Relaxed structures from a DFT study of HCl adsorbed on aminated monoclinic HfO2(001), with 3.8 bridging NH2 and 3.8 bridging OH per nm²

They can include metastable forms and reference structures, such as a clean host or a free molecule. Learned potentials proposed many of the starting structures, and made any amorphous part.

A slab (ClH25Hf32N8O64), relaxed in r2SCAN+rVV10 with the first 40 atoms held:
130
Lattice="10.179 0 0 0 10.3684 0 0 0 29" pbc="T T F"
H 4.284 1.05 5.001
H 9.373 1.047 5
H 4.287 6.232 5
H 9.374 6.232 5.001
H 3.098 2.048 5.49
H 8.188 2.046 5.488
H 3.101 7.231 5.486
H 8.187 7.23 5.488
N 3.767 1.36 5.815
N 8.857 1.359 5.814
N 3.769 6.543 5.813
N 8.856 6.543 5.814
O 4.429 3.962 6.258
O 9.518 3.962 6.258
O 4.428 9.146 6.258
O 9.518 9.146 6.258
H 0.518 0.019 6.366
H 5.608 0.019 6.365
H 0.519 5.203 6.365
H 5.607 5.203 6.369
O 1.145 0.739 6.639
O 6.234 0.739 6.64
O 1.146 5.925 6.638
O 6.234 5.923 6.642
Hf 2.993 4.974 7.156
Hf 8.082 4.974 7.157
Hf 2.992 10.159 7.157
Hf 8.082 10.158 7.157
Hf 5.071 2.413 7.383
Hf 10.161 2.412 7.382
Hf 5.071 7.597 7.383
Hf 10.16 7.596 7.383
O 1.775 3.385 7.637
O 6.864 3.384 7.637
O 1.775 8.568 7.637
O 6.864 8.569 7.637
O 3.574 1.24 8.471
O 8.664 1.239 8.471
O 3.574 6.424 8.47
O 8.663 6.423 8.471
O 4.039 3.896 8.769
O 9.129 3.895 8.77
O 4.035 9.083 8.779
O 9.133 9.081 8.772
O 0.788 1.686 9.327
O 5.865 1.696 9.335
O 0.782 6.874 9.323
O 5.87 6.881 9.33
Hf 2.468 2.775 9.659
Hf 7.553 2.773 9.651
Hf 2.458 7.966 9.659
Hf 7.555 7.963 9.655
Hf 4.694 0.223 10.116
Hf 9.8 0.218 10.114
Hf 4.699 5.406 10.104
Hf 9.782 5.408 10.103
O 6.414 9.497 10.35
O 1.317 4.297 10.358
O 6.414 4.306 10.354
O 1.326 9.483 10.391
O 8.225 1.331 11.044
O 3.126 6.521 11.04
O 8.217 6.518 11.043
O 3.116 1.334 11.084
O 3.624 3.834 11.317
O 8.708 3.839 11.323
O 3.623 9.031 11.345
O 8.721 9.023 11.322
O 0.351 0.875 12.022
O 5.422 0.854 12.017
O 5.415 6.037 12.013
O 0.35 6.063 11.992
Hf 2.069 4.966 12.239
Hf 7.135 4.942 12.261
Hf 2.073 10.141 12.312
Hf 7.143 10.12 12.259
Hf 4.285 2.388 12.736
Hf 9.349 2.388 12.704
Hf 4.29 7.594 12.722
Hf 9.388 7.582 12.712
O 0.863 3.498 13.027
O 5.974 3.459 13.015
O 0.913 8.649 13.037
O 6.014 8.6 12.978
O 7.785 1.264 13.595
O 7.81 6.446 13.597
O 2.711 6.466 13.601
O 2.681 1.277 13.729
O 8.264 3.922 13.901
O 3.168 3.953 13.861
O 3.234 9.144 13.948
O 8.285 9.107 13.878
O 4.953 1.83 14.71
O 10.046 1.807 14.716
O 4.971 6.988 14.739
O 10.059 6.98 14.729
Hf 1.615 2.829 14.909
Hf 6.79 7.905 14.948
Hf 6.764 2.751 15.002
Hf 1.688 7.929 14.978
Hf 8.827 0.197 15.206
Hf 3.755 5.388 15.203
Hf 8.838 5.385 15.22
Hf 3.816 0.231 15.351
O 5.652 9.621 15.525
O 0.529 4.468 15.693
O 5.61 4.451 15.683
O 0.479 9.573 15.682
H 1.162 5.193 15.98
H 6.232 5.164 15.986
H 6.209 10.293 15.988
O 7.444 1.237 16.121
O 2.312 6.369 16.123
O 7.41 6.392 16.129
H 1.064 10.269 16.06
O 2.079 1.206 16.233
N 2.977 3.757 16.485
N 8.028 8.999 16.54
N 8.072 3.824 16.563
N 2.933 8.96 16.554
H 3.714 3.129 16.805
H 3.648 8.296 16.834
H 8.711 3.111 16.893
H 8.688 8.317 16.896
H 2.411 1.411 17.124
H 2.496 4.075 17.32
H 7.491 9.324 17.337
H 7.546 4.131 17.374
H 2.478 9.225 17.421
Cl 4.559 1.069 17.714

A slab (ClH25Hf32N8O64), relaxed in r2SCAN+rVV10 with the first 40 atoms held:
130
Lattice="10.179 0 0 0 10.3684 0 0 0 29" pbc="T T F"
H 4.284 1.05 5.001
H 9.373 1.047 5
H 4.287 6.232 5
H 9.374 6.232 5.001
H 3.098 2.048 5.49
H 8.188 2.046 5.488
H 3.101 7.231 5.486
H 8.187 7.23 5.488
N 3.767 1.36 5.815
N 8.857 1.359 5.814
N 3.769 6.543 5.813
N 8.856 6.543 5.814
O 4.429 3.962 6.258
O 9.518 3.962 6.258
O 4.428 9.146 6.258
O 9.518 9.146 6.258
H 0.518 0.019 6.366
H 5.608 0.019 6.365
H 0.519 5.203 6.365
H 5.607 5.203 6.369
O 1.145 0.739 6.639
O 6.234 0.739 6.64
O 1.146 5.925 6.638
O 6.234 5.923 6.642
Hf 2.993 4.974 7.156
Hf 8.082 4.974 7.157
Hf 2.992 10.159 7.157
Hf 8.082 10.158 7.157
Hf 5.071 2.413 7.383
Hf 10.161 2.412 7.382
Hf 5.071 7.597 7.383
Hf 10.16 7.596 7.383
O 1.775 3.385 7.637
O 6.864 3.384 7.637
O 1.775 8.568 7.637
O 6.864 8.569 7.637
O 3.574 1.24 8.471
O 8.664 1.239 8.471
O 3.574 6.424 8.47
O 8.663 6.423 8.471
O 4.036 3.896 8.779
O 9.13 3.899 8.777
O 4.038 9.08 8.771
O 9.128 9.079 8.771
O 0.782 1.693 9.327
O 5.876 1.687 9.315
O 0.781 6.874 9.334
O 5.875 6.867 9.322
Hf 2.46 2.782 9.665
Hf 7.553 2.777 9.653
Hf 2.466 7.96 9.656
Hf 7.554 7.956 9.654
Hf 4.693 0.229 10.103
Hf 9.79 0.219 10.101
Hf 4.696 5.408 10.11
Hf 9.797 5.402 10.122
O 1.326 4.304 10.384
O 6.404 4.293 10.375
O 1.321 9.482 10.362
O 6.402 9.478 10.36
O 3.122 1.336 11.048
O 8.223 1.333 11.035
O 3.125 6.517 11.057
O 8.218 6.517 11.062
O 8.712 3.84 11.334
O 3.623 9.025 11.324
O 8.708 9.021 11.322
O 3.628 3.85 11.351
O 0.34 0.861 12.006
O 5.443 0.9 11.978
O 0.336 6.042 12.04
O 5.446 6.075 11.991
Hf 7.146 10.151 12.24
Hf 7.137 4.949 12.269
Hf 2.078 4.955 12.309
Hf 2.057 10.129 12.263
Hf 4.282 2.401 12.735
Hf 9.402 2.401 12.709
Hf 4.272 7.57 12.718
Hf 9.359 7.577 12.723
O 0.92 3.453 13.024
O 5.981 3.479 13.047
O 0.867 8.652 13.025
O 5.955 8.694 13.041
O 2.7 1.278 13.609
O 7.819 1.275 13.588
O 2.714 6.475 13.64
O 7.763 6.453 13.659
O 8.296 3.926 13.895
O 3.169 9.119 13.883
O 8.256 9.13 13.88
O 3.211 3.963 13.964
O 5.003 1.716 14.679
O 10.058 1.821 14.746
O 4.988 6.982 14.694
O 9.988 7.015 14.753
Hf 6.724 8.01 14.932
Hf 6.775 2.714 14.955
Hf 1.698 2.759 14.992
Hf 1.644 7.939 14.974
Hf 3.736 0.187 15.22
Hf 8.854 0.214 15.207
Hf 8.86 5.347 15.208
Hf 3.747 5.448 15.38
O 0.497 4.46 15.622
O 5.532 4.231 15.675
O 0.52 9.644 15.694
O 5.61 9.632 15.707
H 1.125 5.207 15.908
H 1.15 10.356 15.991
H 6.231 10.352 15.997
O 2.327 1.21 16.137
O 7.42 1.213 16.13
O 2.145 6.37 16.11
O 7.444 6.449 16.209
N 2.977 8.954 16.529
N 8.067 9.008 16.523
N 2.871 3.812 16.605
N 8.065 3.831 16.571
H 5.758 4.559 16.559
H 8.75 8.325 16.827
H 8.741 3.135 16.866
H 3.644 8.264 16.868
H 3.53 3.141 16.983
H 6.83 6.302 16.961
H 2.458 9.254 17.346
H 7.567 4.089 17.417
H 2.347 4.168 17.396
H 7.565 9.307 17.352
Cl 4.877 6.205 17.733

A slab (ClH25Hf32N8O64), relaxed in r2SCAN+rVV10 with the first 40 atoms held:
130
Lattice="10.179 0 0 0 10.3684 0 0 0 29" pbc="T T F"
H 4.284 1.05 5.001
H 9.373 1.047 5
H 4.287 6.232 5
H 9.374 6.232 5.001
H 3.098 2.048 5.49
H 8.188 2.046 5.488
H 3.101 7.231 5.486
H 8.187 7.23 5.488
N 3.767 1.36 5.815
N 8.857 1.359 5.814
N 3.769 6.543 5.813
N 8.856 6.543 5.814
O 4.429 3.962 6.258
O 9.518 3.962 6.258
O 4.428 9.146 6.258
O 9.518 9.146 6.258
H 0.518 0.019 6.366
H 5.608 0.019 6.365
H 0.519 5.203 6.365
H 5.607 5.203 6.369
O 1.145 0.739 6.639
O 6.234 0.739 6.64
O 1.146 5.925 6.638
O 6.234 5.923 6.642
Hf 2.993 4.974 7.156
Hf 8.082 4.974 7.157
Hf 2.992 10.159 7.157
Hf 8.082 10.158 7.157
Hf 5.071 2.413 7.383
Hf 10.161 2.412 7.382
Hf 5.071 7.597 7.383
Hf 10.16 7.596 7.383
O 1.775 3.385 7.637
O 6.864 3.384 7.637
O 1.775 8.568 7.637
O 6.864 8.569 7.637
O 3.574 1.24 8.471
O 8.664 1.239 8.471
O 3.574 6.424 8.47
O 8.663 6.423 8.471
O 4.044 3.898 8.771
O 9.125 3.898 8.779
O 4.039 9.08 8.771
O 9.128 9.079 8.77
O 0.781 1.696 9.329
O 5.871 1.691 9.324
O 0.775 6.88 9.334
O 5.877 6.871 9.329
Hf 2.466 2.778 9.654
Hf 7.548 2.782 9.659
Hf 2.464 7.957 9.651
Hf 7.558 7.959 9.659
Hf 4.693 0.224 10.103
Hf 9.79 0.221 10.104
Hf 4.711 5.402 10.113
Hf 9.784 5.406 10.116
O 1.325 4.313 10.349
O 6.417 4.3 10.39
O 1.325 9.49 10.354
O 6.407 9.482 10.358
O 3.128 1.333 11.043
O 8.216 1.337 11.041
O 3.135 6.515 11.043
O 8.206 6.518 11.084
O 3.632 3.838 11.321
O 8.713 3.847 11.345
O 3.619 9.023 11.323
O 8.714 9.018 11.317
O 0.326 0.852 12.013
O 5.44 0.878 11.992
O 0.333 6.037 12.017
O 5.441 6.058 12.022
Hf 7.158 10.15 12.239
Hf 2.054 4.936 12.258
Hf 7.163 4.957 12.311
Hf 2.046 10.126 12.26
Hf 4.299 2.398 12.712
Hf 9.38 2.409 12.721
Hf 4.26 7.572 12.704
Hf 9.376 7.572 12.736
O 0.926 3.415 12.976
O 6.004 3.464 13.037
O 0.885 8.642 13.014
O 5.953 8.682 13.027
O 2.721 1.261 13.597
O 7.801 1.281 13.602
O 2.696 6.448 13.595
O 7.771 6.46 13.729
O 3.197 3.922 13.877
O 8.324 3.959 13.948
O 3.175 9.105 13.901
O 8.259 9.137 13.862
O 4.97 1.795 14.729
O 10.061 1.804 14.739
O 4.957 6.991 14.716
O 10.043 7.014 14.71
Hf 1.702 2.72 14.947
Hf 6.706 8.012 14.91
Hf 6.779 2.744 14.978
Hf 1.676 7.934 15.002
Hf 3.75 0.2 15.22
Hf 8.846 0.203 15.203
Hf 3.738 5.381 15.205
Hf 8.906 5.414 15.35
O 0.564 4.436 15.522
O 5.569 4.389 15.681
O 0.522 9.635 15.682
O 5.62 9.653 15.693
H 6.253 0.008 15.979
H 1.121 5.108 15.986
H 1.144 10.347 15.986
O 2.323 1.208 16.129
O 7.402 1.185 16.123
H 6.153 5.085 16.061
O 2.357 6.421 16.121
O 7.171 6.391 16.234
N 2.94 3.815 16.539
N 8.068 8.942 16.485
N 8.023 3.775 16.553
N 2.985 9.007 16.563
H 8.737 3.11 16.832
H 8.806 8.314 16.804
H 3.599 3.133 16.895
H 3.624 8.293 16.891
H 7.504 6.596 17.124
H 2.404 4.142 17.336
H 7.587 9.259 17.321
H 7.569 4.04 17.42
H 2.459 9.313 17.374
Cl 9.648 6.25 17.717

A slab (ClH25Hf32N8O64), relaxed in r2SCAN+rVV10 with the first 40 atoms held:
130
Lattice="10.179 0 0 0 10.3684 0 0 0 29" pbc="T T F"
H 4.284 1.05 5.001
H 9.373 1.047 5
H 4.287 6.232 5
H 9.374 6.232 5.001
H 3.098 2.048 5.49
H 8.188 2.046 5.488
H 3.101 7.231 5.486
H 8.187 7.23 5.488
N 3.767 1.36 5.815
N 8.857 1.359 5.814
N 3.769 6.543 5.813
N 8.856 6.543 5.814
O 4.429 3.962 6.258
O 9.518 3.962 6.258
O 4.428 9.146 6.258
O 9.518 9.146 6.258
H 0.518 0.019 6.366
H 5.608 0.019 6.365
H 0.519 5.203 6.365
H 5.607 5.203 6.369
O 1.145 0.739 6.639
O 6.234 0.739 6.64
O 1.146 5.925 6.638
O 6.234 5.923 6.642
Hf 2.993 4.974 7.156
Hf 8.082 4.974 7.157
Hf 2.992 10.159 7.157
Hf 8.082 10.158 7.157
Hf 5.071 2.413 7.383
Hf 10.161 2.412 7.382
Hf 5.071 7.597 7.383
Hf 10.16 7.596 7.383
O 1.775 3.385 7.637
O 6.864 3.384 7.637
O 1.775 8.568 7.637
O 6.864 8.569 7.637
O 3.574 1.24 8.471
O 8.664 1.239 8.471
O 3.574 6.424 8.47
O 8.663 6.423 8.471
O 4.038 3.897 8.775
O 9.128 3.897 8.775
O 4.037 9.082 8.775
O 9.127 9.08 8.775
O 0.786 1.683 9.323
O 5.872 1.691 9.329
O 0.785 6.869 9.323
O 5.871 6.875 9.329
Hf 2.463 2.776 9.657
Hf 7.553 2.776 9.657
Hf 2.464 7.958 9.656
Hf 7.553 7.96 9.659
Hf 4.698 0.223 10.11
Hf 9.786 0.223 10.111
Hf 4.699 5.406 10.111
Hf 9.785 5.41 10.112
O 1.314 4.295 10.375
O 6.41 4.299 10.37
O 1.31 9.47 10.38
O 6.411 9.485 10.368
O 3.128 1.333 11.043
O 8.216 1.333 11.047
O 3.128 6.516 11.047
O 8.217 6.517 11.047
O 3.623 3.84 11.33
O 8.715 3.84 11.334
O 3.621 9.023 11.33
O 8.715 9.024 11.336
O 0.346 0.88 12.004
O 5.428 0.868 12.016
O 5.428 6.05 12.016
O 0.347 6.071 12.013
Hf 2.053 4.949 12.27
Hf 7.149 4.951 12.271
Hf 2.056 10.135 12.268
Hf 7.144 10.132 12.271
Hf 4.29 2.405 12.719
Hf 9.373 2.398 12.723
Hf 4.285 7.584 12.72
Hf 9.379 7.594 12.732
O 0.884 3.473 13.04
O 5.984 3.469 13.035
O 5.982 8.643 13.025
O 0.872 8.69 13.082
O 2.712 1.28 13.603
O 7.795 1.278 13.613
O 2.7 6.467 13.614
O 7.808 6.463 13.61
O 3.184 3.941 13.896
O 8.279 3.939 13.906
O 3.187 9.123 13.897
O 8.272 9.126 13.905
O 10.059 1.79 14.744
O 4.957 1.827 14.756
O 4.954 6.999 14.751
O 10.054 7.007 14.772
Hf 1.677 2.752 14.983
Hf 6.767 2.762 14.99
Hf 1.692 7.93 15.002
Hf 6.763 7.937 14.982
Hf 3.756 0.211 15.218
Hf 8.827 0.21 15.238
Hf 3.752 5.386 15.228
Hf 8.843 5.396 15.235
O 0.523 4.439 15.693
O 5.614 4.454 15.692
O 5.617 9.643 15.661
O 0.514 9.638 15.821
H 1.168 0.016 15.993
H 1.143 5.153 16
H 6.236 5.173 15.987
H 6.234 10.355 15.976
O 2.296 1.199 16.121
O 7.402 1.223 16.139
O 2.313 6.394 16.138
O 7.395 6.4 16.131
N 3.022 8.99 16.54
N 2.982 3.804 16.552
N 8.068 3.821 16.562
N 8.039 8.993 16.551
H 3.716 8.301 16.806
H 3.653 3.115 16.873
H 8.734 3.132 16.893
H 8.669 8.278 16.895
H 2.467 4.106 17.371
H 7.55 4.132 17.376
H 2.552 9.256 17.399
H 7.534 9.322 17.367
H 0.359 9.325 17.512
Cl 0.37 9.126 18.823

A slab (ClH25Hf32N8O64), relaxed in r2SCAN+rVV10 with the first 40 atoms held:
130
Lattice="10.179 0 0 0 10.3684 0 0 0 29" pbc="T T F"
H 4.284 1.05 5.001
H 9.373 1.047 5
H 4.287 6.232 5
H 9.374 6.232 5.001
H 3.098 2.048 5.49
H 8.188 2.046 5.488
H 3.101 7.231 5.486
H 8.187 7.23 5.488
N 3.767 1.36 5.815
N 8.857 1.359 5.814
N 3.769 6.543 5.813
N 8.856 6.543 5.814
O 4.429 3.962 6.258
O 9.518 3.962 6.258
O 4.428 9.146 6.258
O 9.518 9.146 6.258
H 0.518 0.019 6.366
H 5.608 0.019 6.365
H 0.519 5.203 6.365
H 5.607 5.203 6.369
O 1.145 0.739 6.639
O 6.234 0.739 6.64
O 1.146 5.925 6.638
O 6.234 5.923 6.642
Hf 2.993 4.974 7.156
Hf 8.082 4.974 7.157
Hf 2.992 10.159 7.157
Hf 8.082 10.158 7.157
Hf 5.071 2.413 7.383
Hf 10.161 2.412 7.382
Hf 5.071 7.597 7.383
Hf 10.16 7.596 7.383
O 1.775 3.385 7.637
O 6.864 3.384 7.637
O 1.775 8.568 7.637
O 6.864 8.569 7.637
O 3.574 1.24 8.471
O 8.664 1.239 8.471
O 3.574 6.424 8.47
O 8.663 6.423 8.471
O 4.038 3.897 8.775
O 9.127 3.897 8.775
O 4.038 9.083 8.776
O 9.127 9.081 8.775
O 0.782 1.69 9.328
O 5.874 1.685 9.324
O 0.782 6.874 9.328
O 5.874 6.869 9.324
Hf 2.464 2.776 9.658
Hf 7.554 2.774 9.656
Hf 2.464 7.961 9.657
Hf 7.552 7.96 9.657
Hf 4.696 0.226 10.111
Hf 9.788 0.222 10.111
Hf 4.697 5.408 10.11
Hf 9.787 5.407 10.11
O 1.321 4.3 10.369
O 6.401 4.287 10.38
O 1.32 9.483 10.371
O 6.404 9.48 10.375
O 3.127 1.333 11.047
O 8.217 1.332 11.048
O 3.127 6.517 11.047
O 8.218 6.517 11.043
O 3.625 3.84 11.336
O 8.711 3.839 11.331
O 3.625 9.025 11.334
O 8.712 9.025 11.331
O 0.339 0.867 12.015
O 5.436 0.887 12.014
O 0.338 6.053 12.016
O 5.435 6.064 12.004
Hf 2.055 4.948 12.271
Hf 7.146 4.952 12.268
Hf 2.06 10.135 12.271
Hf 7.143 10.134 12.27
Hf 4.29 2.41 12.732
Hf 9.375 2.4 12.721
Hf 4.284 7.583 12.722
Hf 9.379 7.589 12.719
O 0.892 3.461 13.026
O 0.894 8.654 13.036
O 5.974 8.658 13.04
O 5.963 3.506 13.081
O 2.718 1.279 13.611
O 7.79 1.284 13.614
O 2.705 6.462 13.613
O 7.801 6.465 13.603
O 3.183 3.942 13.905
O 8.276 3.94 13.897
O 3.189 9.124 13.906
O 8.274 9.126 13.897
O 4.969 6.976 14.744
O 4.964 1.823 14.772
O 10.044 1.815 14.752
O 10.046 7.011 14.756
Hf 6.781 2.747 15.002
Hf 1.674 2.753 14.983
Hf 1.677 7.947 14.99
Hf 6.766 7.937 14.982
Hf 3.753 0.212 15.235
Hf 8.841 0.203 15.229
Hf 3.737 5.396 15.237
Hf 8.846 5.395 15.218
O 0.528 4.459 15.664
O 0.524 9.638 15.693
O 5.613 9.625 15.693
O 5.604 4.457 15.816
H 1.146 5.171 15.978
H 6.26 5.203 15.988
H 6.233 10.339 16
H 1.146 10.358 15.988
O 2.306 1.216 16.132
O 7.403 1.211 16.139
O 2.312 6.408 16.138
O 7.385 6.383 16.12
N 8.109 3.808 16.541
N 2.953 3.81 16.551
N 2.979 9.005 16.562
N 8.072 8.988 16.551
H 8.801 3.119 16.812
H 3.586 3.096 16.893
H 3.643 8.315 16.893
H 8.743 8.299 16.872
H 2.449 4.137 17.368
H 7.638 4.08 17.398
H 2.461 9.316 17.375
H 7.556 9.287 17.371
H 5.449 4.188 17.52
Cl 5.463 4.049 18.838

A slab (ClH25Hf32N8O64), relaxed in r2SCAN+rVV10 with the first 40 atoms held:
130
Lattice="10.179 0 0 0 10.3684 0 0 0 29" pbc="T T F"
H 4.284 1.05 5.001
H 9.373 1.047 5
H 4.287 6.232 5
H 9.374 6.232 5.001
H 3.098 2.048 5.49
H 8.188 2.046 5.488
H 3.101 7.231 5.486
H 8.187 7.23 5.488
N 3.767 1.36 5.815
N 8.857 1.359 5.814
N 3.769 6.543 5.813
N 8.856 6.543 5.814
O 4.429 3.962 6.258
O 9.518 3.962 6.258
O 4.428 9.146 6.258
O 9.518 9.146 6.258
H 0.518 0.019 6.366
H 5.608 0.019 6.365
H 0.519 5.203 6.365
H 5.607 5.203 6.369
O 1.145 0.739 6.639
O 6.234 0.739 6.64
O 1.146 5.925 6.638
O 6.234 5.923 6.642
Hf 2.993 4.974 7.156
Hf 8.082 4.974 7.157
Hf 2.992 10.159 7.157
Hf 8.082 10.158 7.157
Hf 5.071 2.413 7.383
Hf 10.161 2.412 7.382
Hf 5.071 7.597 7.383
Hf 10.16 7.596 7.383
O 1.775 3.385 7.637
O 6.864 3.384 7.637
O 1.775 8.568 7.637
O 6.864 8.569 7.637
O 3.574 1.24 8.471
O 8.664 1.239 8.471
O 3.574 6.424 8.47
O 8.663 6.423 8.471
O 4.039 3.896 8.77
O 9.128 3.895 8.77
O 4.044 9.082 8.772
O 9.124 9.082 8.779
O 0.776 1.695 9.333
O 5.877 1.686 9.328
O 0.781 6.879 9.329
O 5.871 6.876 9.324
Hf 2.464 2.773 9.651
Hf 7.558 2.775 9.659
Hf 2.466 7.962 9.654
Hf 7.548 7.966 9.66
Hf 4.71 0.218 10.114
Hf 9.784 0.223 10.116
Hf 4.693 5.409 10.103
Hf 9.789 5.405 10.104
O 1.324 9.497 10.349
O 1.324 4.305 10.354
O 6.407 4.297 10.358
O 6.416 9.483 10.391
O 3.135 1.331 11.044
O 3.127 6.517 11.042
O 8.215 6.521 11.041
O 8.206 1.334 11.084
O 3.619 3.839 11.323
O 8.713 3.834 11.317
O 3.632 9.023 11.321
O 8.712 9.031 11.345
O 0.333 0.854 12.017
O 5.441 0.874 12.022
O 0.325 6.037 12.013
O 5.44 6.062 11.992
Hf 7.158 4.966 12.239
Hf 2.046 4.942 12.261
Hf 2.054 10.12 12.258
Hf 7.162 10.141 12.312
Hf 4.259 2.387 12.704
Hf 9.375 2.387 12.737
Hf 4.298 7.582 12.712
Hf 9.38 7.594 12.722
O 0.884 3.459 13.015
O 5.952 3.498 13.027
O 0.925 8.599 12.977
O 6.002 8.649 13.037
O 2.695 1.263 13.595
O 2.72 6.445 13.597
O 7.8 6.465 13.602
O 7.77 1.276 13.73
O 3.175 3.921 13.901
O 8.258 3.953 13.862
O 3.196 9.107 13.878
O 8.323 9.143 13.948
O 4.956 1.806 14.716
O 10.043 1.829 14.71
O 4.969 6.979 14.729
O 10.06 6.988 14.739
Hf 6.704 2.828 14.91
Hf 1.7 7.905 14.948
Hf 1.674 2.75 15.002
Hf 6.778 7.928 14.979
Hf 3.737 0.197 15.206
Hf 3.748 5.384 15.22
Hf 8.845 5.387 15.204
Hf 8.905 0.231 15.352
O 0.562 9.62 15.523
O 0.52 4.45 15.683
O 5.618 4.468 15.693
O 5.568 9.571 15.683
H 1.143 5.163 15.987
H 6.251 5.191 15.98
H 1.119 10.291 15.987
O 2.354 1.236 16.12
O 2.321 6.392 16.129
O 7.402 6.369 16.123
H 6.152 10.265 16.063
O 7.168 1.206 16.234
N 8.066 3.757 16.485
N 2.938 8.999 16.54
N 2.983 3.823 16.563
N 8.021 8.96 16.554
H 8.803 3.129 16.805
H 8.736 8.295 16.835
H 3.622 3.11 16.892
H 3.597 8.317 16.896
H 7.502 1.412 17.124
H 7.586 4.075 17.321
H 2.402 9.325 17.337
H 2.457 4.129 17.374
H 7.566 9.225 17.42
Cl 9.648 1.065 17.716

A slab (ClH25Hf32N8O64), relaxed in r2SCAN+rVV10 with the first 40 atoms held:
130
Lattice="10.179 0 0 0 10.3684 0 0 0 29" pbc="T T F"
H 4.284 1.05 5.001
H 9.373 1.047 5
H 4.287 6.232 5
H 9.374 6.232 5.001
H 3.098 2.048 5.49
H 8.188 2.046 5.488
H 3.101 7.231 5.486
H 8.187 7.23 5.488
N 3.767 1.36 5.815
N 8.857 1.359 5.814
N 3.769 6.543 5.813
N 8.856 6.543 5.814
O 4.429 3.962 6.258
O 9.518 3.962 6.258
O 4.428 9.146 6.258
O 9.518 9.146 6.258
H 0.518 0.019 6.366
H 5.608 0.019 6.365
H 0.519 5.203 6.365
H 5.607 5.203 6.369
O 1.145 0.739 6.639
O 6.234 0.739 6.64
O 1.146 5.925 6.638
O 6.234 5.923 6.642
Hf 2.993 4.974 7.156
Hf 8.082 4.974 7.157
Hf 2.992 10.159 7.157
Hf 8.082 10.158 7.157
Hf 5.071 2.413 7.383
Hf 10.161 2.412 7.382
Hf 5.071 7.597 7.383
Hf 10.16 7.596 7.383
O 1.775 3.385 7.637
O 6.864 3.384 7.637
O 1.775 8.568 7.637
O 6.864 8.569 7.637
O 3.574 1.24 8.471
O 8.664 1.239 8.471
O 3.574 6.424 8.47
O 8.663 6.423 8.471
O 4.038 3.897 8.774
O 9.128 3.897 8.774
O 4.038 9.082 8.775
O 9.128 9.081 8.775
O 0.783 1.689 9.327
O 5.872 1.689 9.328
O 0.782 6.873 9.327
O 5.872 6.874 9.328
Hf 2.464 2.776 9.657
Hf 7.553 2.776 9.657
Hf 2.463 7.96 9.657
Hf 7.553 7.96 9.657
Hf 4.697 0.223 10.111
Hf 9.787 0.223 10.111
Hf 4.697 5.407 10.11
Hf 9.787 5.407 10.11
O 1.319 4.299 10.37
O 6.408 4.298 10.371
O 1.319 9.482 10.37
O 6.408 9.482 10.371
O 3.128 1.333 11.047
O 8.217 1.333 11.047
O 3.127 6.517 11.046
O 8.217 6.518 11.047
O 3.624 3.839 11.332
O 8.714 3.84 11.331
O 3.624 9.024 11.332
O 8.714 9.024 11.332
O 0.34 0.87 12.014
O 5.43 0.871 12.014
O 0.34 6.055 12.014
O 5.43 6.055 12.014
Hf 2.056 4.949 12.269
Hf 7.145 4.949 12.27
Hf 2.056 10.133 12.27
Hf 7.145 10.133 12.27
Hf 4.287 2.403 12.722
Hf 9.376 2.402 12.721
Hf 4.287 7.587 12.722
Hf 9.377 7.586 12.722
O 0.892 3.468 13.034
O 5.98 3.47 13.038
O 0.892 8.653 13.036
O 5.98 8.653 13.037
O 2.709 1.278 13.611
O 7.798 1.278 13.612
O 2.709 6.462 13.611
O 7.798 6.463 13.611
O 3.187 3.94 13.901
O 8.277 3.94 13.899
O 3.187 9.124 13.903
O 8.276 9.123 13.903
O 4.962 1.817 14.756
O 10.05 1.817 14.755
O 4.963 7 14.754
O 10.052 7.002 14.755
Hf 1.678 2.758 14.986
Hf 6.77 2.757 14.989
Hf 1.679 7.942 14.988
Hf 6.768 7.942 14.988
Hf 3.751 0.214 15.228
Hf 8.841 0.212 15.227
Hf 3.752 5.397 15.226
Hf 8.84 5.397 15.226
O 0.525 4.453 15.689
O 5.614 4.453 15.698
O 0.524 9.636 15.693
O 5.613 9.636 15.694
H 1.146 5.17 15.985
H 6.236 5.17 15.993
H 1.146 10.355 15.986
H 6.234 10.355 15.988
O 2.314 1.225 16.138
O 7.404 1.222 16.139
O 2.317 6.408 16.139
O 7.406 6.41 16.139
N 2.981 3.821 16.556
N 8.08 3.819 16.552
N 2.982 9.007 16.56
N 8.072 9.008 16.561
H 3.635 3.117 16.878
H 8.751 3.125 16.859
H 3.644 8.313 16.885
H 8.733 8.312 16.886
H 2.466 4.13 17.373
H 7.558 4.103 17.373
H 2.46 9.314 17.373
H 7.548 9.316 17.372
Cl 5.349 4.114 19.009
H 5.765 3.947 20.209
